Relaxed point defects in ZnSnN2 (P-4m2)

Each is one defect in a periodic cell, named by the atoms that it adds and removes. Nearby atoms may have rearranged, and its site needn't be the most stable one. Unless it was free, the lattice is the bulk crystal's, which may come from another functional.

One Zn vacancy (N32Sn16Zn15, charge -1, atomic moments summing to 0.8 μB), loosely relaxed in r2SCAN+rVV10:
63
Lattice="-6.7496 -6.7496 0 6.7496 -6.7496 0 0 -6.7496 9.3624" pbc="T T T"
N -3.363 -8.438 1.143
N -0.003 -8.422 1.14
N 3.357 -8.439 1.142
N -3.363 -5.057 1.143
N -0.003 -5.073 1.142
N 3.358 -5.056 1.142
N -0.002 -11.674 1.186
N -0.002 -1.818 1.191
Sn -1.688 -11.817 2.317
Sn 1.686 -11.818 2.32
Sn -5.062 -8.425 2.322
Sn 1.686 -8.441 2.35
Sn 5.059 -8.425 2.319
Sn -1.688 -8.441 2.35
Sn -1.689 -5.054 2.351
Sn 1.687 -5.054 2.35
N -1.693 -13.495 3.529
N 1.693 -13.495 3.531
N -5.057 -10.117 3.541
N -1.693 -10.127 3.541
N 1.692 -10.127 3.541
N 5.056 -10.116 3.541
N -1.683 -6.748 3.541
N 1.682 -6.748 3.539
Zn -3.377 -13.497 4.688
Zn -0.001 -13.496 4.668
Zn 3.378 -13.497 4.691
Zn -3.375 -10.121 4.68
Zn -0.001 -10.12 4.678
Zn 3.375 -10.124 4.68
Zn 0 -6.749 4.697
Zn 0 -3.376 4.678
N -0.002 -15.182 5.813
N -3.384 -11.799 5.81
N -0.002 -11.811 5.815
N 3.381 -11.799 5.812
N -3.368 -8.445 5.812
N -0.003 -8.442 5.829
N 3.364 -8.446 5.81
N -0.003 -5.055 5.827
Sn -1.697 -15.181 7.005
Sn 1.696 -15.18 7.004
Sn -5.073 -11.839 7.048
Sn -1.697 -11.811 7.007
Sn 1.696 -11.812 7.006
Sn 1.677 -8.405 7.049
Sn 5.07 -11.844 7.055
Sn -1.679 -8.401 7.056
N -1.692 -16.863 8.206
N 1.69 -16.862 8.205
N -4.947 -13.497 8.19
N -1.665 -13.496 8.21
N 1.665 -13.496 8.209
N 4.968 -13.497 8.203
N -1.69 -10.13 8.21
N 1.688 -10.13 8.209
Zn -0.001 -16.865 9.335
Zn -0.001 -10.127 9.341
Zn -3.365 -13.498 9.359
Zn 0.001 -13.496 9.351
Zn 3.371 -13.497 9.354
Zn -3.375 -10.123 9.353
Zn 3.375 -10.122 9.353

One Sn vacancy (N32Sn15Zn16, charge -2, atomic moments summing to 1.4 μB), loosely relaxed in r2SCAN+rVV10:
63
Lattice="-6.7496 -6.7496 0 6.7496 -6.7496 0 0 -6.7496 9.3624" pbc="T T T"
Zn 0.033 -13.461 0.048
Zn 0.032 -10.16 0.048
Zn -3.373 -10.132 0.011
Zn 3.336 -10.134 0.037
Zn -3.413 -6.734 0.037
Zn 0.001 -6.741 0.008
Zn 3.378 -6.739 0.009
Zn 0.001 -3.38 0.008
N -0.03 -11.81 1.049
N -3.275 -5.059 1.018
N -3.381 -8.442 1.145
N -0.001 -8.425 1.14
N 3.369 -8.428 1.146
N 0.001 -5.061 1.148
N 3.366 -5.061 1.148
N 0 -1.696 1.14
Sn -1.588 -11.809 2.271
Sn 1.682 -8.483 2.346
Sn -5.067 -8.387 2.345
Sn -1.686 -8.443 2.342
Sn 5.064 -8.428 2.342
Sn -1.735 -5.059 2.32
Sn 1.691 -5.058 2.334
N -1.703 -13.483 3.527
N -5.068 -10.12 3.532
N -1.704 -10.136 3.529
N 5.076 -10.125 3.536
N -1.673 -6.745 3.533
N 1.681 -6.748 3.53
N 1.696 -13.615 3.695
N 1.697 -10.003 3.698
Zn -0.008 -13.455 4.639
Zn -0.008 -10.168 4.64
Zn 3.387 -13.464 4.656
Zn 3.388 -10.155 4.66
Zn -3.38 -10.131 4.664
Zn 0.006 -6.744 4.675
Zn 3.369 -6.736 4.661
Zn 0.006 -3.376 4.676
N -0.01 -15.171 5.806
N -3.381 -11.809 5.836
N -0.02 -11.811 5.847
N -3.37 -8.438 5.809
N -0.01 -8.449 5.804
N 3.379 -8.427 5.808
N -0.001 -5.061 5.839
N 3.403 -11.81 5.852
Sn -1.692 -15.18 7.015
Sn 1.685 -15.175 6.994
Sn -5.064 -11.809 7.046
Sn -1.699 -11.81 7.048
Sn 1.691 -11.809 7.01
Sn -1.691 -8.439 7.014
Sn 1.685 -8.443 6.994
Sn 5.078 -11.81 7.071
N -1.689 -16.846 8.218
N 1.688 -16.845 8.197
N -5.061 -13.522 8.196
N -1.692 -13.507 8.225
N 1.687 -13.497 8.208
N 5.062 -13.523 8.218
N -1.692 -10.112 8.224
N 1.686 -10.122 8.208

One Sn vacancy (N32Sn15Zn16, charge -3, atomic moments summing to 0.7 μB), loosely relaxed in r2SCAN+rVV10:
63
Lattice="-6.7496 -6.7496 0 6.7496 -6.7496 0 0 -6.7496 9.3624" pbc="T T T"
Zn 0.039 -10.16 0.049
Zn 3.338 -10.156 0.048
Zn -3.373 -10.133 0.016
Zn -0.002 -6.743 0.012
Zn 3.379 -6.744 0.011
Zn -0.001 -3.384 0.016
Zn 0.042 -13.465 0.053
Zn -3.414 -6.716 0.052
N -0.039 -11.811 1.037
N -3.326 -5.06 1.03
N -3.384 -8.449 1.147
N 0.003 -8.425 1.146
N 3.37 -8.426 1.146
N 3.369 -5.065 1.149
N 0.006 -1.701 1.147
N 0.011 -5.064 1.151
Sn -1.584 -11.812 2.273
Sn -1.689 -8.436 2.343
Sn 5.065 -8.436 2.343
Sn -1.782 -5.062 2.272
Sn 1.692 -5.057 2.334
Sn 1.688 -8.504 2.36
Sn -5.062 -8.348 2.372
N -1.703 -13.488 3.529
N -5.061 -10.118 3.528
N -1.703 -10.135 3.529
N 5.08 -10.136 3.527
N -1.669 -6.737 3.527
N 1.689 -6.747 3.527
N 1.688 -13.583 3.697
N 1.688 -9.998 3.715
Zn 0.002 -13.457 4.639
Zn 3.377 -13.454 4.636
Zn -0.004 -10.163 4.646
Zn 3.381 -10.165 4.643
Zn -3.378 -10.126 4.664
Zn 0.007 -6.739 4.659
Zn 3.372 -6.74 4.661
Zn 0.007 -3.378 4.662
N -0.017 -15.19 5.81
N -3.377 -11.809 5.84
N -3.363 -8.435 5.808
N -0.014 -8.426 5.811
N 3.385 -8.43 5.809
N 0.002 -5.06 5.841
N -0.03 -11.81 5.856
N 3.405 -11.81 5.856
Sn -1.688 -15.187 7.014
Sn 1.688 -15.174 6.979
Sn 1.69 -11.811 7.004
Sn -1.687 -8.435 7.013
Sn 1.688 -8.445 6.985
Sn -5.059 -11.81 7.052
Sn -1.702 -11.812 7.07
Sn 5.08 -11.811 7.07
N -1.692 -16.851 8.219
N 1.69 -16.84 8.19
N -5.059 -13.528 8.192
N -1.682 -13.523 8.217
N 1.689 -13.5 8.203
N 5.062 -13.521 8.219
N -1.679 -10.099 8.216
N 1.689 -10.122 8.205

One Sn vacancy (N32Sn15Zn16, charge -1, atomic moments summing to 2.1 μB), loosely relaxed in r2SCAN+rVV10:
63
Lattice="-6.7496 -6.7496 0 6.7496 -6.7496 0 0 -6.7496 9.3624" pbc="T T T"
Zn 0.038 -10.101 0.018
Zn 3.341 -10.114 0.026
Zn -6.714 -6.766 0.019
Zn -3.407 -6.753 0.028
Zn 0.008 -6.74 0.01
Zn 3.373 -6.742 0.004
Zn 0.007 -3.381 0.01
Zn 3.373 -3.379 0.005
N -0.151 -11.808 0.969
N -3.263 -5.058 0.993
N -3.376 -8.446 1.143
N 3.372 -8.424 1.144
N 3.374 -5.061 1.146
N 0.004 -1.697 1.149
N 0.005 -8.423 1.15
N 0.001 -5.061 1.153
Sn -1.669 -11.81 2.345
Sn -1.687 -8.432 2.342
Sn 5.062 -8.438 2.341
Sn -1.723 -5.06 2.335
Sn 1.69 -5.06 2.345
Sn 1.693 -8.48 2.353
Sn -5.056 -8.39 2.351
N -1.695 -13.497 3.536
N -5.059 -10.119 3.534
N -1.694 -10.123 3.537
N 5.073 -10.125 3.538
N 1.69 -6.75 3.534
N -1.676 -6.744 3.537
N 1.69 -13.599 3.676
N 1.69 -10.019 3.679
Zn 0.002 -13.461 4.65
Zn 3.378 -13.465 4.651
Zn 0.002 -10.16 4.654
Zn 3.378 -10.154 4.655
Zn -6.741 -10.124 4.674
Zn -3.378 -10.123 4.676
Zn 0.009 -6.747 4.674
Zn 3.371 -6.747 4.676
N -0.009 -15.174 5.811
N -3.373 -11.81 5.832
N -0.021 -11.811 5.845
N 3.395 -11.811 5.844
N -3.36 -8.431 5.818
N -0.009 -8.445 5.813
N 3.389 -8.437 5.821
N 0.003 -5.061 5.831
Sn -1.682 -15.182 7.025
Sn 1.69 -15.171 6.994
Sn -5.059 -11.81 7.032
Sn -1.695 -11.811 7.047
Sn 1.688 -11.809 7.008
Sn 5.074 -11.81 7.041
Sn -1.683 -8.437 7.025
Sn 1.689 -8.447 6.996
N -1.679 -16.865 8.228
N 1.689 -16.85 8.194
N -5.06 -13.518 8.197
N -1.69 -13.506 8.234
N 1.688 -13.495 8.21
N 5.071 -13.504 8.228
N -1.691 -10.115 8.233
N 1.688 -10.124 8.211

One interstitial N atom (N33Sn16Zn16, charge +1, atomic moments summing to 1.5 μB), loosely relaxed in r2SCAN+rVV10:
65
Lattice="-6.7496 -6.7496 0 6.7496 -6.7496 0 0 -6.7496 9.3624" pbc="T T T"
Zn -3.371 -10.119 0.002
Zn 3.374 -10.118 0.003
Zn -3.377 -6.757 0.007
Zn 3.379 -6.757 0.006
N 0.008 -11.816 0.34
N -0.003 -5.06 1.114
N -3.378 -8.44 1.153
N -0.002 -8.433 1.157
N 3.373 -8.438 1.153
N -3.377 -5.062 1.157
N 3.371 -5.062 1.157
N -0.002 -1.691 1.165
N -0.004 -11.794 1.629
Sn -1.691 -8.437 2.35
Sn 1.692 -8.437 2.349
Sn -1.654 -5.062 2.332
Sn 1.652 -5.062 2.332
Sn -5.056 -8.439 2.353
Sn 5.056 -8.439 2.353
Sn -1.88 -11.811 2.56
Sn 1.878 -11.81 2.56
N -5.075 -10.133 3.535
N 5.077 -10.133 3.535
N -1.672 -6.743 3.53
N 1.676 -6.743 3.531
N -1.713 -13.544 3.61
N 1.717 -13.544 3.609
N -1.715 -10.079 3.611
N 1.718 -10.078 3.61
Zn 0.001 -16.881 4.696
Zn 0.002 -13.508 4.698
Zn -3.432 -10.115 4.717
Zn 0.002 -10.126 4.697
Zn 3.434 -10.113 4.718
Zn -3.313 -6.755 4.715
Zn 3.317 -6.753 4.716
Zn 0.002 -6.75 4.689
N 0 -15.189 5.819
N -3.386 -11.81 5.834
N -0.002 -11.816 5.821
N 3.383 -11.81 5.833
N -3.376 -8.435 5.804
N -0.001 -8.441 5.817
N 3.374 -8.432 5.804
N -0.002 -5.068 5.839
Sn -1.698 -15.147 6.989
Sn 1.701 -15.148 6.99
Sn -5.069 -11.814 7.04
Sn -1.687 -11.812 7.022
Sn 1.688 -11.812 7.023
Sn 5.069 -11.814 7.04
Sn -1.699 -8.477 6.987
Sn 1.701 -8.477 6.988
N -1.73 -16.831 8.178
N 1.733 -16.831 8.178
N -5.018 -13.546 8.181
N -1.69 -13.493 8.226
N 1.692 -13.492 8.226
N 5.021 -13.546 8.181
N -1.688 -10.131 8.225
N 1.69 -10.132 8.225
Zn 0.002 -16.603 9.151
Zn 0.002 -7.026 9.159
Zn 0.001 -13.49 9.349
Zn 0.001 -10.129 9.349

One interstitial N atom (N33Sn16Zn16, charge +3), loosely relaxed in r2SCAN+rVV10:
65
Lattice="-6.7496 -6.7496 0 6.7496 -6.7496 0 0 -6.7496 9.3624" pbc="T T T"
Zn -3.36 -10.127 0.024
Zn -0.011 -10.125 0.023
Zn -3.36 -3.377 0.024
Zn -0.01 -3.38 0.024
Zn 0.024 -6.75 0.071
Zn 3.351 -6.75 0.063
Zn -2.969 -6.75 0.306
Zn 6.339 -6.748 0.303
N -0.029 -11.782 1.2
N -3.352 -8.469 1.199
N 0 -8.452 1.172
N 3.369 -8.451 1.168
N 3.37 -5.051 1.17
N -3.352 -5.032 1.201
N 0.001 -5.05 1.175
N -0.029 -1.719 1.197
Sn -1.731 -11.796 2.407
Sn 1.686 -11.813 2.38
Sn -1.65 -8.454 2.408
Sn 5.02 -8.453 2.404
Sn -5.064 -8.442 2.377
Sn 1.687 -8.443 2.366
Sn 1.688 -5.058 2.368
Sn -1.65 -5.045 2.41
N -1.677 -13.5 3.567
N 1.687 -13.503 3.559
N -5.063 -10.125 3.578
N -1.69 -10.128 3.597
N 1.686 -10.127 3.576
N 5.06 -10.119 3.596
N -1.695 -6.751 3.571
N 1.69 -6.752 3.562
Zn -0.013 -16.794 4.668
Zn 0.004 -13.502 4.696
Zn 3.371 -13.503 4.698
Zn -0.014 -10.203 4.667
Zn 3.385 -10.199 4.67
Zn -3.365 -10.047 4.672
Zn 0.001 -6.75 4.662
Zn 3.38 -6.749 4.662
N -3.321 -11.812 5.793
N -0.049 -8.434 5.797
N 3.428 -8.437 5.793
N -0.05 -5.066 5.796
N 0.008 -15.175 5.864
N 0.009 -11.827 5.86
N 3.362 -11.825 5.861
N -3.386 -8.425 5.866
Sn -5.06 -11.474 6.738
Sn 1.69 -8.775 6.741
Sn -1.668 -15.195 7.059
Sn 1.686 -15.121 7.067
Sn 1.686 -11.876 7.064
Sn -1.666 -11.806 7.056
Sn 5.043 -11.805 7.053
Sn -1.702 -8.448 7.056
N -5.005 -13.497 7.938
N -1.686 -16.877 8.243
N 1.69 -16.858 8.238
N -1.665 -13.5 8.233
N 5.04 -13.501 8.229
N -1.686 -10.127 8.244
N 1.69 -10.142 8.239
N 1.685 -13.498 8.303
N -5.081 -13.499 9.092

One interstitial N atom (N33Sn16Zn16, charge -1), loosely relaxed in r2SCAN+rVV10:
65
Lattice="-6.7496 -6.7496 0 6.7496 -6.7496 0 0 -6.7496 9.3624" pbc="T T T"
Zn 0.005 -10.054 0.016
Zn -3.342 -6.657 0.035
Zn 0.005 -6.715 0.004
Zn 3.337 -6.654 0.037
Zn -3.411 -3.439 0.03
Zn 3.408 -3.436 0.032
N -3.361 -8.421 1.113
N 0.002 -8.382 1.145
N 3.363 -8.422 1.112
N 0.008 -1.246 1.066
N -0.001 -11.625 1.293
N -0.001 -5.089 1.267
N -3.384 -5.044 1.268
N 3.374 -5.043 1.27
Sn -5.048 -8.382 2.316
Sn -1.68 -8.414 2.337
Sn 1.686 -8.414 2.337
Sn 5.055 -8.381 2.311
Sn -1.691 -11.77 2.465
Sn 1.688 -11.771 2.47
Sn -1.695 -5.036 2.451
Sn 1.691 -5.037 2.459
N -1.713 -13.506 3.595
N 1.71 -13.507 3.599
N -5.049 -10.043 3.575
N -1.676 -10.047 3.6
N 1.678 -10.045 3.604
N 5.05 -10.043 3.568
N -1.661 -6.766 3.578
N 1.662 -6.769 3.583
Zn 0 -16.803 4.697
Zn -0.002 -13.539 4.698
Zn -3.312 -6.833 4.745
Zn 3.319 -6.833 4.742
Zn -3.338 -10.006 4.755
Zn -0.002 -10.011 4.785
Zn 3.345 -10.006 4.751
Zn -0.002 -6.821 4.786
N -3.401 -11.805 5.708
N 3.412 -11.8 5.707
N 0.001 -11.812 5.769
N 0.001 -5.03 5.791
N 0 -15.17 5.89
N -3.262 -8.412 6.009
N 0 -8.42 6.025
N 3.274 -8.414 6.002
Sn -1.725 -11.885 6.911
Sn 1.733 -11.887 6.904
Sn -5.037 -11.746 6.962
Sn 5.045 -11.744 6.966
Sn -1.712 -15.178 7.071
Sn 1.72 -15.179 7.068
Sn -1.573 -8.43 7.402
Sn 1.587 -8.434 7.382
N -1.666 -16.865 8.244
N 1.668 -16.865 8.238
N -1.675 -13.482 8.233
N 1.677 -13.483 8.228
N -1.816 -10.345 8.196
N 1.821 -10.344 8.186
N -5.002 -13.299 8.267
N 5.003 -13.292 8.28
Zn 0.01 -10.547 9.164
N -0.002 -8.643 9.161
Zn 0.006 -19.804 9.285

One interstitial N atom (N33Sn16Zn16, charge -3), loosely relaxed in r2SCAN+rVV10:
65
Lattice="-6.7496 -6.7496 0 6.7496 -6.7496 0 0 -6.7496 9.3624" pbc="T T T"
Zn -0.007 -6.75 0.008
Zn 3.38 -6.75 0.01
Zn -6.707 -6.747 0.052
Zn -3.409 -6.746 0.065
N -5.057 -6.751 1.03
N -0.154 -11.628 1.166
N -3.223 -8.631 1.185
N 0.038 -8.402 1.154
N 3.333 -8.399 1.157
N 0.039 -5.1 1.155
N 3.333 -5.102 1.157
N -3.223 -4.868 1.185
N -0.154 -1.875 1.166
Sn 1.684 -11.934 2.266
Sn -5.066 -8.318 2.265
Sn -1.74 -11.779 2.369
Sn -1.633 -8.471 2.374
Sn 1.687 -8.465 2.375
Sn 5.011 -8.472 2.368
Sn -1.632 -5.029 2.374
Sn 1.688 -5.037 2.376
N -1.699 -13.5 3.542
N 1.686 -10.184 3.521
N -5.063 -10.067 3.522
N -1.672 -6.75 3.547
N -1.69 -10.126 3.616
N 5.06 -10.125 3.616
N 1.686 -6.751 3.561
N 1.694 -13.501 3.77
Zn 0.013 -16.812 4.661
Zn -3.372 -13.5 4.682
Zn -0.019 -13.502 4.707
Zn 0.014 -10.191 4.66
Zn 3.359 -10.192 4.661
Zn -3.39 -10.059 4.662
Zn -0.002 -6.751 4.692
Zn -3.346 -6.75 4.71
N -3.351 -11.77 5.758
N -0.027 -8.482 5.766
N 3.398 -8.48 5.757
N -0.027 -5.02 5.766
N -0.02 -15.183 5.871
N -0.02 -11.82 5.87
N 3.396 -11.823 5.873
N -3.352 -8.427 5.873
Sn -5.061 -11.783 6.923
Sn 1.689 -8.466 6.924
Sn -1.723 -15.184 7.026
Sn 1.689 -15.174 7.022
Sn -1.722 -11.818 7.026
Sn 1.688 -11.825 7.022
Sn 5.098 -11.815 7.032
Sn -1.651 -8.437 7.032
N -5.091 -13.499 7.921
N -1.686 -16.872 8.192
N 1.691 -16.876 8.194
N -1.722 -13.501 8.24
N 1.689 -13.5 8.228
N 5.099 -13.501 8.241
N -1.686 -10.129 8.191
N 1.691 -10.123 8.195
Zn -0.012 -16.823 9.352
Zn 3.395 -16.822 9.361
Zn -0.011 -10.178 9.351
Zn 3.395 -10.177 9.361

One interstitial N atom (N33Sn16Zn16, charge +2, atomic moments summing to 0.8 μB), loosely relaxed in r2SCAN+rVV10:
65
Lattice="-6.7496 -6.7496 0 6.7496 -6.7496 0 0 -6.7496 9.3624" pbc="T T T"
Zn -3.373 -10.115 0.002
Zn 3.376 -10.113 0.003
Zn -3.376 -6.762 0.009
Zn 3.378 -6.759 0.009
N 0.018 -11.817 0.319
N -3.36 -5.062 1.144
N -0.002 -5.061 1.116
N 3.356 -5.061 1.144
N -3.378 -8.44 1.151
N -0.002 -8.426 1.172
N 3.372 -8.437 1.151
N -0.003 -1.697 1.177
N -0.001 -11.812 1.517
Sn -1.648 -5.061 2.337
Sn 1.65 -5.061 2.337
Sn -5.046 -8.45 2.354
Sn -1.702 -8.427 2.351
Sn 1.703 -8.428 2.352
Sn 5.046 -8.45 2.354
Sn -1.942 -11.81 2.573
Sn 1.946 -11.811 2.576
N -5.069 -10.134 3.544
N 5.071 -10.134 3.544
N -1.681 -6.741 3.539
N 1.684 -6.74 3.54
N -1.696 -13.538 3.593
N 1.701 -13.539 3.594
N -1.696 -10.085 3.595
N 1.699 -10.085 3.596
Zn 0.001 -16.881 4.697
Zn 0.002 -13.503 4.701
Zn -3.426 -10.115 4.722
Zn 0.001 -10.137 4.703
Zn 3.428 -10.112 4.723
Zn -3.321 -6.751 4.723
Zn 0.002 -6.751 4.688
Zn 3.325 -6.747 4.722
N -0.002 -15.189 5.821
N -3.383 -11.807 5.839
N -0.004 -11.819 5.83
N 3.376 -11.807 5.837
N -3.378 -8.438 5.808
N -0.002 -8.442 5.815
N 3.374 -8.426 5.807
N -0.002 -5.068 5.839
Sn -1.699 -15.145 6.99
Sn 1.699 -15.146 6.991
Sn -5.07 -11.812 7.035
Sn -1.686 -11.811 7.033
Sn 1.685 -11.811 7.032
Sn 5.07 -11.812 7.032
Sn -1.699 -8.479 6.986
Sn 1.699 -8.479 6.988
N -1.713 -16.838 8.197
N 1.715 -16.838 8.199
N -5.035 -13.538 8.199
N -1.692 -13.496 8.233
N 1.695 -13.495 8.232
N 5.035 -13.537 8.197
N -1.689 -10.125 8.232
N 1.691 -10.126 8.231
Zn 0.001 -16.521 9.127
Zn -0.001 -7.115 9.123
Zn 0.002 -13.485 9.348
Zn 0.002 -10.134 9.354

One interstitial N atom (N33Sn16Zn16, charge -2, atomic moments summing to 0.8 μB), relaxed in r2SCAN+rVV10:
65
Lattice="-6.7496 -6.7496 0 6.7496 -6.7496 0 0 -6.7496 9.3624" pbc="T T T"
Zn -6.715 -6.749 0.022
Zn -3.418 -6.749 0.023
Zn -0.003 -6.75 0.009
Zn 3.381 -6.75 0.012
N -5.072 -6.751 1.042
N 0.035 -8.414 1.147
N 0.035 -5.087 1.148
N -0.129 -11.668 1.174
N -3.251 -8.575 1.172
N 3.339 -8.415 1.151
N 3.339 -5.086 1.152
N -3.251 -4.925 1.171
N -0.128 -1.832 1.176
Sn 1.687 -11.913 2.306
Sn -5.062 -8.337 2.307
Sn -1.735 -11.789 2.37
Sn -1.636 -8.46 2.364
Sn 1.686 -8.462 2.369
Sn 5.014 -8.462 2.37
Sn -1.637 -5.042 2.364
Sn 1.686 -5.04 2.369
N -1.698 -13.5 3.546
N 1.689 -10.17 3.527
N -5.06 -10.081 3.527
N -1.679 -6.751 3.544
N -1.688 -10.122 3.591
N 5.061 -10.13 3.591
N 1.686 -6.751 3.554
N 1.684 -13.5 3.762
Zn 0.009 -16.82 4.661
Zn -3.372 -13.5 4.684
Zn -0.024 -13.5 4.719
Zn 0.008 -10.182 4.661
Zn 3.368 -10.186 4.663
Zn -3.382 -10.065 4.664
Zn -3.352 -6.751 4.715
Zn -0.003 -6.751 4.685
N -3.345 -11.773 5.763
N -0.028 -8.474 5.769
N 3.405 -8.478 5.762
N -0.029 -5.028 5.769
N -0.02 -15.187 5.869
N -0.019 -11.814 5.87
N 3.392 -11.82 5.869
N -3.358 -8.432 5.869
Sn -5.059 -11.782 6.916
Sn 1.691 -8.468 6.916
Sn -1.715 -15.189 7.031
Sn 1.687 -15.178 7.026
Sn -1.715 -11.812 7.032
Sn 1.687 -11.821 7.026
Sn 5.092 -11.812 7.031
Sn -1.658 -8.44 7.031
N -5.055 -13.5 7.94
N -1.686 -16.875 8.207
N 1.692 -16.885 8.195
N -1.722 -13.501 8.24
N 1.69 -13.5 8.23
N 5.095 -13.501 8.237
N -1.685 -10.126 8.208
N 1.692 -10.114 8.196
Zn -0.004 -16.845 9.356
Zn 3.385 -16.844 9.36
Zn -0.003 -10.153 9.358
Zn 3.385 -10.155 9.361

One interstitial Sn atom (N32Sn17Zn16, charge +4), loosely relaxed in r2SCAN+rVV10:
65
Lattice="-6.7496 -6.7496 0 6.7496 -6.7496 0 0 -6.7496 9.3624" pbc="T T T"
Zn 6.504 -6.978 0.005
Zn 3.336 -6.711 -0.001
Zn 0.038 -3.411 0
Zn 3.336 -3.413 -0.001
Zn -3.123 -3.13 0.006
N -0.008 -5.062 1.15
N 3.384 -5.062 1.149
N -3.385 -8.493 1.169
N 0.005 -8.382 1.168
N 3.366 -8.379 1.171
N 0.004 -1.741 1.168
N 0.128 -11.817 1.283
N -3.497 -5.061 1.294
Sn 1.689 -5.062 2.346
Sn -1.719 -11.811 2.373
Sn -5.064 -8.448 2.368
Sn -1.688 -8.435 2.361
Sn 1.686 -8.428 2.368
Sn 5.062 -8.435 2.364
Sn -1.652 -5.062 2.373
Sn 1.687 -11.813 2.844
N -1.636 -13.502 3.524
N -5.062 -10.133 3.546
N -1.637 -10.119 3.523
N 5.013 -10.12 3.524
N -1.738 -6.753 3.523
N 1.687 -6.742 3.545
N 1.688 -13.618 3.698
N 1.686 -10.009 3.696
Zn -3.335 -10.075 4.606
Zn 6.711 -10.075 4.605
Zn -0.039 -6.8 4.602
Zn 3.413 -6.797 4.603
Zn -0.046 -13.538 4.759
Zn -0.046 -10.083 4.758
Zn 3.419 -10.085 4.755
Zn -3.329 -6.788 4.756
N -3.262 -11.812 5.662
N -0.127 -5.063 5.657
N -0.004 -15.237 5.839
N 0.007 -11.81 5.813
N 3.359 -11.811 5.813
N -3.371 -8.485 5.84
N -0.005 -8.385 5.84
N 3.376 -8.387 5.838
Sn -5.07 -11.814 6.511
Sn -1.688 -15.187 6.999
Sn 1.689 -15.153 6.992
Sn -1.679 -11.812 6.99
Sn 1.685 -11.811 7.019
Sn 5.047 -11.812 6.991
Sn 1.688 -8.468 6.993
Sn -1.687 -8.435 7.002
N 1.671 -17.001 8.059
N -5.071 -13.37 8.072
N -1.75 -16.882 8.189
N -1.63 -13.49 8.191
N 1.686 -13.507 8.213
N 5.002 -13.49 8.191
N -1.63 -10.133 8.192
N 1.686 -10.115 8.213
Zn -0.248 -16.635 9.361
Zn -3.136 -13.746 9.354
Zn 0.037 -13.462 9.361
Sn -5.052 -11.802 9.356

One interstitial Sn atom (N32Sn17Zn16, charge +2), loosely relaxed in r2SCAN+rVV10:
65
Lattice="-6.7496 -6.7496 0 6.7496 -6.7496 0 0 -6.7496 9.3624" pbc="T T T"
Zn -2.724 -7.322 0.028
Zn 0.092 -6.743 0.019
Zn 3.285 -6.746 0.02
Zn 6.143 -7.25 0.051
Sn -5.028 -6.231 0.41
N -0.015 -5.078 1.141
N 3.379 -5.082 1.143
N 0.014 -8.407 1.167
N 3.347 -8.407 1.167
N 0.131 -11.66 1.254
N -3.269 -8.626 1.269
N -3.518 -4.886 1.261
N -0.109 -1.863 1.266
Sn -1.675 -11.837 2.329
Sn -5.068 -8.329 2.349
Sn -1.709 -5.088 2.326
Sn 1.683 -4.993 2.338
Sn 1.683 -8.34 2.376
Sn -1.59 -8.506 2.465
Sn 4.959 -8.504 2.454
Sn 1.674 -11.619 2.766
N -1.672 -13.508 3.535
N -5.063 -10.044 3.504
N -1.707 -6.757 3.537
N -1.642 -10.202 3.58
N 5.011 -10.198 3.573
N 1.682 -6.657 3.559
N 1.683 -13.453 3.679
N 1.68 -9.889 3.753
Zn -3.369 -10.082 4.604
Zn -0.011 -3.335 4.598
Zn -3.364 -13.459 4.656
Zn -0.036 -13.48 4.723
Zn 3.406 -13.48 4.726
Zn -0.016 -6.707 4.663
Zn -0.053 -10.093 4.783
Zn 3.419 -10.102 4.773
N -3.318 -11.751 5.722
N -0.068 -5 5.729
N 0.03 -15.192 5.769
N -3.401 -8.441 5.78
N -0.041 -8.378 5.817
N 3.409 -8.386 5.803
N -0.005 -11.794 5.851
N 3.37 -11.794 5.856
Sn -5.065 -11.643 6.76
Sn -1.637 -15.224 6.929
Sn 1.689 -8.447 6.925
Sn 1.687 -15.148 6.994
Sn -1.713 -11.782 7.003
Sn 1.683 -11.789 7.036
Sn 5.078 -11.778 7.008
Sn -1.738 -8.469 6.953
N -5.023 -13.364 7.821
N -1.523 -13.51 8.115
N 4.909 -13.502 8.131
N -1.666 -16.85 8.219
N 1.684 -16.864 8.167
N 1.689 -13.486 8.198
N -1.715 -10.111 8.222
N 1.686 -10.072 8.219
Zn 3.345 -16.797 9.349
Zn -0.018 -10.188 9.34
Zn 3.386 -10.198 9.339
Zn 0.024 -16.802 9.353
